Relaxed point defects in YVO4 (I41/a)

Each is one defect in a periodic cell, named by the atoms that it adds and removes. Nearby atoms may have rearranged, and its site needn't be the most stable one. Unless it was free, the lattice is the bulk crystal's, which may come from another functional.

One interstitial Be atom (BeO48V12Y12, net moment 2 μB), relaxed in r2SCAN with the lattice free:
73
Lattice="2.4617 7.4455 -5.5356 2.4693 7.5139 5.6312 15.1073 14.8546 0.1027" pbc="T T T"
Y 7.519 13.638 -4.085
Y 12.536 18.599 -4.078
O 4.223 10.006 -3.294
Be 3.118 6.13 -3.212
O 5.7 12.438 -3.206
O 10.706 17.429 -3.211
O 14.33 19.832 -3.153
O 15.748 22.362 -3.203
O 9.266 14.902 -3.134
O 1.936 5.14 -2.426
O 3.195 7.369 -2.198
O 6.784 9.93 -2.235
O 8.255 12.407 -2.244
O 11.828 14.87 -2.218
O 13.293 17.404 -2.179
Y 4.962 8.636 -1.392
V 7.518 11.169 -1.308
Y 10.058 13.613 -1.319
V 12.535 16.14 -1.293
V 7.435 16.159 -1.263
Y 15.121 18.665 -1.337
V 12.499 21.136 -1.247
V 17.56 26.07 -1.209
V 2.428 6.179 -0.944
O 1.221 1.946 -0.499
O 6.273 6.913 -0.462
O 3.751 10.444 -0.459
O 8.795 10.386 -0.454
O 3.898 5.396 -0.355
O 11.327 11.838 -0.445
O 6.249 11.961 -0.423
O 13.793 15.404 -0.382
O 11.227 16.868 -0.433
O 13.789 20.396 -0.375
O 8.577 15.277 -0.265
O 16.114 21.916 -0.304
O 16.48 19.467 0.444
O 3.639 7.888 0.51
O 6.21 9.386 0.547
O 8.888 12.814 0.494
O 11.26 14.365 0.578
O 8.756 17.891 0.606
O 13.879 17.96 0.583
O 11.272 19.374 0.59
O 18.714 27.779 0.614
O 13.712 22.897 0.662
O 16.271 24.348 0.681
O 5.859 14.337 0.897
V 7.688 13.832 1.24
V 2.57 3.766 1.343
V 7.522 8.696 1.445
Y 5.011 11.149 1.415
V 12.572 13.643 1.437
Y 10.047 16.191 1.505
Y 15.048 16.184 1.507
V 12.563 18.668 1.464
Y 15.016 21.149 1.535
V 17.544 23.588 1.544
O 6.779 12.558 2.327
O 8.238 15.05 2.352
O 11.851 17.392 2.365
O 13.244 19.929 2.413
O 18.323 24.841 2.443
O 16.822 22.351 2.482
O 9.339 12.442 3.344
O 4.244 7.448 3.377
O 5.744 9.956 3.375
O 10.766 14.958 3.382
O 14.366 17.366 3.414
O 15.795 19.882 3.385
Y 7.527 11.279 4.208
Y 2.434 6.259 4.275
Y 12.539 16.17 4.284
